Relaxed surfaces of Mn3B4 (Immm)

Miller indices refer to the conventional cell with roughly a = 3.0 Å, b = 12.9 Å, c = 3.0 Å. A slab's termination, or an adsorbate's site, needn't be the most stable one. Unless it was free, the lattice is the bulk crystal's, which may come from another functional.

A (121) slab (24 B and 18 Mn atoms, net moment 43.4 μB), relaxed in r2SCAN:
42
Lattice="4.2052 0 0 -0.0433 6.7725 0 0 0 25.1388" pbc="T T F"
B 0.068 1.151 7.208
Mn 2.126 1.636 7.301
B 3.2 4.957 7.343
Mn 1.061 5.836 7.583
B 3.177 6.605 7.642
B 2.116 3.763 7.846
Mn 0.014 3.173 7.868
B 2.216 0.398 9.108
Mn 0.085 0.987 9.327
B 1.125 4.323 9.267
Mn 3.229 5.132 9.586
Mn 2.19 2.527 9.823
B 1.123 5.952 9.837
B 0.094 3.083 10.001
B 0.096 6.542 11.14
Mn 2.237 0.34 11.318
B 3.265 3.673 11.306
Mn 1.162 4.488 11.571
Mn 0.129 1.869 11.821
B 3.262 5.303 11.835
B 2.233 2.428 12.006
B 2.232 5.897 13.133
B 1.203 3.022 13.304
Mn 0.131 6.456 13.318
Mn 3.303 3.837 13.567
Mn 2.272 1.212 13.821
B 1.2 4.652 13.832
B 0.164 1.783 13.998
B 0.166 5.242 15.138
B 3.342 2.374 15.302
Mn 2.276 5.798 15.316
Mn 1.236 3.193 15.553
Mn 0.218 0.565 15.812
B 3.34 4.002 15.872
B 2.293 1.155 16.03
B 2.349 4.562 17.293
Mn 0.246 5.152 17.271
B 1.288 1.72 17.497
Mn 3.404 2.489 17.556
B 1.265 3.368 17.795
Mn 2.34 6.689 17.838
B 0.235 0.402 17.931

A (101) slab (40 B and 30 Mn atoms, net moment 73.3 μB), relaxed in r2SCAN:
70
Lattice="4.2052 0 0 0 12.876 0 0 0 24.7907" pbc="T T F"
B 1.062 5.613 7.21
Mn 3.118 6.438 7.211
B 1.062 7.263 7.21
B 4.178 4.621 8.058
B 4.178 8.255 8.058
B 2.119 1.943 8.213
Mn 4.175 2.437 8.151
Mn 4.175 10.439 8.151
B 2.119 10.933 8.213
Mn 2.078 4.068 8.263
Mn 2.078 8.808 8.263
Mn 3.163 0 9.133
B 1.065 0.857 9.059
B 1.065 12.019 9.059
B 3.195 5.576 9.279
Mn 1.093 6.438 9.325
B 3.195 7.3 9.279
B 0.062 1.798 10.244
B 0.062 11.078 10.244
Mn 2.14 2.425 10.283
Mn 0.05 4.04 10.312
B 2.156 4.618 10.335
B 2.156 8.258 10.335
Mn 0.05 8.836 10.312
Mn 2.14 10.451 10.283
Mn 1.116 0 11.257
B 3.214 0.857 11.287
B 3.214 12.019 11.287
B 1.12 5.583 11.393
Mn 3.22 6.438 11.411
B 1.12 7.293 11.393
B 2.192 1.816 12.366
Mn 0.084 2.411 12.366
Mn 2.192 4.027 12.424
B 0.084 4.622 12.425
B 0.084 8.254 12.425
Mn 2.192 8.849 12.424
Mn 0.084 10.465 12.366
B 2.192 11.06 12.366
Mn 3.261 0 13.379
B 1.156 0.855 13.398
B 1.156 12.021 13.398
B 3.267 5.581 13.503
Mn 1.16 6.438 13.534
B 3.267 7.295 13.503
B 0.12 1.82 14.456
Mn 2.225 2.398 14.479
Mn 0.136 4.013 14.508
B 2.214 4.64 14.547
B 2.214 8.236 14.547
Mn 0.136 8.863 14.508
Mn 2.225 10.478 14.479
B 0.12 11.056 14.456
Mn 1.183 0 15.466
B 3.286 0.862 15.511
B 3.286 12.014 15.511
B 1.211 5.581 15.732
Mn 3.318 6.438 15.658
B 1.211 7.295 15.732
Mn 0.198 2.37 16.527
Mn 0.198 10.506 16.527
Mn 2.306 4.001 16.64
B 0.157 4.495 16.578
B 0.157 8.381 16.578
Mn 2.306 8.875 16.64
B 2.303 1.817 16.732
B 2.303 11.059 16.732
Mn 3.363 0 17.58
B 1.214 0.825 17.581
B 1.214 12.051 17.581

A (150) slab (24 B and 18 Mn atoms, net moment 44.4 μB), relaxed in r2SCAN:
42
Lattice="2.9427 0 0 1.4714 9.8918 0 0 0 24.8671" pbc="T T F"
B 2.943 3.056 7.269
B 1.471 6.805 7.257
Mn 2.943 0.814 7.374
B 2.943 6.149 7.637
B 1.471 2.389 7.708
Mn 1.471 4.587 7.714
Mn 2.943 8.302 7.666
B 1.471 9.154 9.059
B 2.943 5.17 9.191
Mn 2.943 3.021 9.402
Mn 1.471 0.803 9.586
Mn 1.471 6.84 9.554
B 2.943 8.545 9.823
B 1.471 4.527 9.935
B 2.943 1.556 11.034
B 2.943 7.436 11.142
Mn 2.943 5.281 11.343
Mn 1.471 9.132 11.452
Mn 1.471 3.071 11.582
B 1.471 0.923 11.771
B 1.471 6.807 11.872
B 2.943 3.827 12.995
B 2.943 9.712 13.096
Mn 2.943 7.563 13.285
Mn 2.943 1.502 13.415
Mn 1.471 5.353 13.524
B 1.471 3.198 13.726
B 1.471 9.079 13.833
B 2.943 6.107 14.933
B 1.471 2.089 15.044
Mn 2.943 3.794 15.313
Mn 2.943 9.831 15.281
Mn 1.471 7.613 15.466
B 1.471 5.465 15.676
B 2.943 1.48 15.809
Mn 1.471 2.332 17.201
B 1.471 4.485 17.23
Mn 2.943 6.047 17.153
B 2.943 8.245 17.159
Mn 1.471 9.821 17.493
B 2.943 3.829 17.61
B 1.471 7.578 17.598

A (141) slab (24 B and 18 Mn atoms, net moment 45.2 μB), relaxed in r2SCAN:
42
Lattice="4.2052 0 0 2.0159 7.6892 0 0 0 24.0179" pbc="T T F"
Mn 2.095 3.404 7.136
B 5.262 5.258 7.172
B 4.23 4.013 7.509
Mn 3.125 6.015 7.648
B 4.31 0.405 7.787
B 5.244 6.752 7.884
Mn 2.137 0.832 8.089
Mn 4.255 2.244 8.807
B 3.183 4.125 8.899
B 2.158 2.716 9.218
Mn 5.294 4.833 9.407
B 4.235 6.901 9.473
Mn 2.101 7.413 9.822
B 3.178 5.542 9.862
B 1.112 2.949 10.626
Mn 2.189 1.076 10.683
B 4.287 1.574 10.99
Mn 3.231 3.658 11.136
B 2.153 5.76 11.27
B 5.322 4.373 11.605
Mn 4.254 6.263 11.575
B 3.262 1.81 12.413
Mn 2.141 7.61 12.443
B 2.226 0.423 12.748
Mn 1.148 2.525 12.882
B 4.297 4.609 13.028
Mn 2.189 5.107 13.335
B 3.266 3.234 13.392
B 1.2 0.641 14.156
Mn 4.293 6.46 14.196
B 2.16 6.971 14.545
Mn 3.29 1.35 14.611
B 2.22 3.467 14.8
B 1.195 2.058 15.119
Mn 4.329 3.939 15.211
Mn 2.242 5.351 15.929
B 5.356 7.12 16.134
B 4.273 5.778 16.231
Mn 1.254 0.168 16.369
B 4.354 2.17 16.509
B 3.322 0.925 16.846
Mn 2.284 2.779 16.882
